Relaxed structures: Pca21 PtGeSe(010) on F-43m TiCoSb(100)

1 cell of PtGeSe(010) on 2 of TiCoSb(100), with [100] along [001]; the film is strained by −2.8% and −3.3% in the plane and +2.2% along its normal. The learned potential PET-MAD placed the film on the substrate, for up to three pairs of terminations. DFT then relaxed up to 6 Å on each side of the interface, with the rest of the substrate held and the rest of the film rigid, and the same atoms of each slab alone.

The interface (16 Co, 16 Ge, 16 Pt, 16 Sb, 16 Se and 16 Ti atoms), relaxed in r2SCAN+rVV10:
96
Lattice="4.1292 4.1292 0 -4.1292 4.1292 0 0 0 60.48" pbc="T T F"
Co 0.001 6.198 6.568
Sb -0.003 0.21 7.6
Sb -0.001 3.927 7.606
Ti -1.872 6.199 7.855
Ti 1.872 6.199 7.852
Co -2.065 4.131 9.195
Co 2.064 4.13 9.195
Ti 0.001 0 10.603
Ti 0.001 4.132 10.604
Sb 2.065 2.064 10.675
Sb 2.061 6.194 10.674
Co 0 2.065 12.097
Co 0 6.194 12.097
Sb 0 0 13.557
Ti -2.065 2.065 13.557
Ti 2.065 2.065 13.557
Sb 0 4.129 13.557
Co -2.065 4.129 15.017
Co 2.065 4.129 15.017
Ti 0 0 16.476
Sb -2.065 2.065 16.476
Sb 2.065 2.065 16.476
Ti 0 4.129 16.476
Co 0 2.065 17.936
Co 0 6.194 17.936
Sb 0 0 19.396
Ti -2.065 2.065 19.396
Ti 2.065 2.065 19.396
Sb 0 4.129 19.396
Co -2.065 4.129 20.856
Co 2.065 4.129 20.856
Ti 0 0 22.316
Sb -2.065 2.065 22.316
Sb 2.065 2.065 22.316
Ti 0 4.129 22.316
Co 0 2.065 23.776
Co 0 6.194 23.776
Ti -2.047 2.075 25.232
Sb 0.007 4.142 25.235
Sb 4.126 4.125 25.219
Ti 2.053 2.068 25.251
Co 2.073 4.123 26.707
Co -2.069 4.16 26.659
Ti -0.014 0.064 28.11
Sb -2.104 2.122 28.153
Ti 0.036 4.104 28.162
Sb -1.996 6.166 28.222
Co -0.03 2.102 29.546
Se 0.635 4.615 30.619
Se -0.18 7.883 30.605
Pt -2.233 2.61 31.431
Pt 1.805 2.595 31.453
Ge -0.227 1.524 32.161
Ge -1.219 4.693 32.171
Ge 1.853 3.607 33.687
Ge 0.88 6.766 33.669
Pt -0.22 0.54 34.405
Pt -0.18 4.712 34.4
Se -1.348 2.638 35.199
Se -2.271 5.838 35.208
Se 0.725 4.71 36.836
Se -0.203 7.908 36.84
Pt 1.843 2.601 37.634
Pt -2.234 2.658 37.636
Ge -0.212 1.54 38.379
Ge -1.165 4.708 38.374
Ge 1.856 3.606 39.872
Ge 0.9 6.774 39.876
Pt -0.217 0.538 40.617
Pt -0.168 4.724 40.613
Se -1.338 2.644 41.412
Se -2.266 5.846 41.411
Se 0.725 4.71 43.063
Se -0.203 7.908 43.067
Pt 1.843 2.601 43.861
Pt -2.234 2.658 43.863
Ge -0.212 1.54 44.606
Ge -1.165 4.708 44.601
Ge 1.856 3.606 46.099
Ge 0.9 6.774 46.103
Pt -0.217 0.538 46.844
Pt -0.168 4.724 46.84
Se -1.338 2.644 47.639
Se -2.266 5.846 47.638
Se 0.726 4.724 49.288
Se -0.218 7.908 49.291
Pt 1.831 2.629 50.089
Pt -2.252 2.674 50.09
Ge -0.233 1.569 50.797
Ge -1.191 4.738 50.797
Ge 1.827 3.612 52.394
Ge 0.896 6.812 52.392
Pt -0.224 0.63 52.994
Pt -0.25 4.732 52.994
Se -1.39 2.64 53.958
Se -2.264 5.893 53.958

The strained slab of Pca21 PtGeSe(010) alone (16 Ge, 16 Pt and 16 Se atoms), relaxed in r2SCAN+rVV10:
48
Lattice="4.1292 4.1292 0 -4.1292 4.1292 0 0 0 38.4" pbc="T T F"
Se 0.707 4.727 7.465
Se -0.158 7.993 7.466
Pt -2.295 2.709 8.453
Pt 1.861 2.735 8.453
Ge -0.223 1.584 9.052
Ge -1.142 4.791 9.051
Ge 1.85 3.697 10.651
Ge 0.873 6.849 10.651
Pt -0.212 0.617 11.338
Pt -0.177 4.781 11.336
Se -1.331 2.709 12.146
Se -2.269 5.9 12.146
Se 0.738 4.76 13.797
Se -0.19 7.958 13.801
Pt -2.22 2.709 14.597
Pt 1.856 2.652 14.595
Ge -0.199 1.59 15.339
Ge -1.152 4.758 15.335
Ge 1.869 3.657 16.833
Ge 0.913 6.824 16.837
Pt -0.204 0.588 17.578
Pt -0.155 4.775 17.574
Se -1.325 2.694 18.373
Se -2.252 5.896 18.372
Se 0.738 4.76 20.024
Se -0.19 7.958 20.028
Pt -2.22 2.709 20.824
Pt 1.856 2.652 20.823
Ge -0.199 1.59 21.567
Ge -1.152 4.758 21.562
Ge 1.869 3.657 23.06
Ge 0.913 6.824 23.064
Pt -0.204 0.588 23.805
Pt -0.155 4.775 23.801
Se -1.325 2.694 24.6
Se -2.252 5.896 24.599
Se 0.739 4.775 26.249
Se -0.205 7.959 26.252
Pt -2.239 2.725 27.051
Pt 1.844 2.679 27.05
Ge -0.22 1.62 27.758
Ge -1.178 4.788 27.758
Ge 1.84 3.663 29.355
Ge 0.909 6.863 29.353
Pt -0.211 0.681 29.955
Pt -0.237 4.783 29.955
Se -1.377 2.691 30.919
Se -2.251 5.943 30.919
